Relaxed structures: amorphous Sb23Te77

A learned potential made each cell by melting and quenching, and DFT then relaxed it at 0 K.

A cell of the glass, with its volume free (Sb22Te75), relaxed in r2SCAN+rVV10:
97
Lattice="15.1993 0 0 0 15.1993 0 0 0 15.1993" pbc="T T T"
Sb 10.352 13.227 0.242
Te 8.148 7.009 0.543
Te 11.809 0.487 0.567
Sb 9.745 2.47 0.614
Sb 0.28 6.886 0.645
Te 13.881 9.22 0.631
Te 3.212 13.066 0.731
Te 3.529 0.67 0.809
Te 6.832 4.26 0.839
Te 2.708 4.268 1.009
Sb 4.381 6.541 1.041
Te 2.41 8.635 1.249
Te 12.859 12.398 1.375
Te 6.271 0.853 1.551
Te 14.842 3.56 1.964
Te 0.144 0.835 2.094
Sb 6.235 13.037 2.111
Te 5.882 10.066 2.42
Sb 12.109 6.387 2.528
Te 12.024 3.562 2.832
Sb 9.051 10.151 2.942
Te 1.434 12.871 2.904
Te 9.022 13.161 2.939
Te 9.3 6.897 3.101
Te 8.914 1.762 3.261
Sb 7.064 4.273 3.629
Te 4.911 6.615 3.924
Sb 2.115 0.124 4.097
Te 11.811 9.822 4.059
Te 12.38 12.725 4.089
Te 0.593 7.042 4.17
Sb 2.69 4.866 4.287
Te 13.162 0.501 4.462
Te 4.922 2.546 4.45
Te 5.273 13.629 4.841
Te 7.793 10.053 5.632
Te 1.247 9.891 5.745
Te 4.195 11.262 5.8
Te 0.144 14.342 5.972
Te 11.994 6.345 6.076
Sb 9.978 3.009 6.309
Te 14.136 3.438 6.431
Te 11.405 0.537 6.658
Te 8.278 12.509 6.739
Te 7.604 5.367 6.761
Sb 14.804 6.169 6.754
Sb 11.023 9.533 6.778
Te 7.922 1.146 6.868
Te 1.554 2.34 7.041
Sb 5.73 2.952 7.171
Te 2.758 4.904 7.238
Te 3.745 8.357 7.436
Te 13.864 9.363 7.497
Te 1.741 12.075 7.493
Te 11.073 12.289 7.517
Te 4.086 0.389 7.748
Te 6.284 8.666 8.717
Te 14.101 11.834 8.73
Sb 10.926 6.311 8.921
Te 10.536 3.522 9.09
Te 6.968 5.979 9.448
Te 1.794 8.472 9.534
Sb 13.554 3.111 9.627
Sb 5.897 0.103 9.834
Te 13.653 15.115 9.848
Te 13.538 6.052 9.982
Te 5.426 12.499 10.002
Te 9.348 9.683 10.498
Sb 1.189 0.174 10.74
Te 1.192 3.21 10.655
Te 7.625 3.211 10.964
Te 1.42 12.273 11.226
Sb 6.73 9.622 11.473
Te 9.53 12.766 11.524
Te 4.954 3.432 11.626
Te 9.866 0.413 11.724
Te 3.268 9.2 11.728
Te 9.826 6.902 11.828
Te 14.539 8.779 11.829
Te 4.442 0.737 12.197
Te 3.998 12.661 12.38
Te 12.681 3.064 12.542
Sb 12.607 0.073 12.643
Te 6.801 6.991 12.609
Te 11.951 12.12 12.713
Te 3.947 6.773 12.909
Te 9.225 4.309 12.974
Te 0.581 6.534 13.027
Sb 0.243 3.158 13.354
Te 0.589 0.283 13.515
Te 0.077 10.837 13.577
Sb 11.762 8.386 13.838
Te 6.948 12.425 14.318
Te 7.981 0.558 14.384
Te 5.287 10.266 14.909
Te 11.915 5.803 14.986
Te 9.494 9.611 15.028
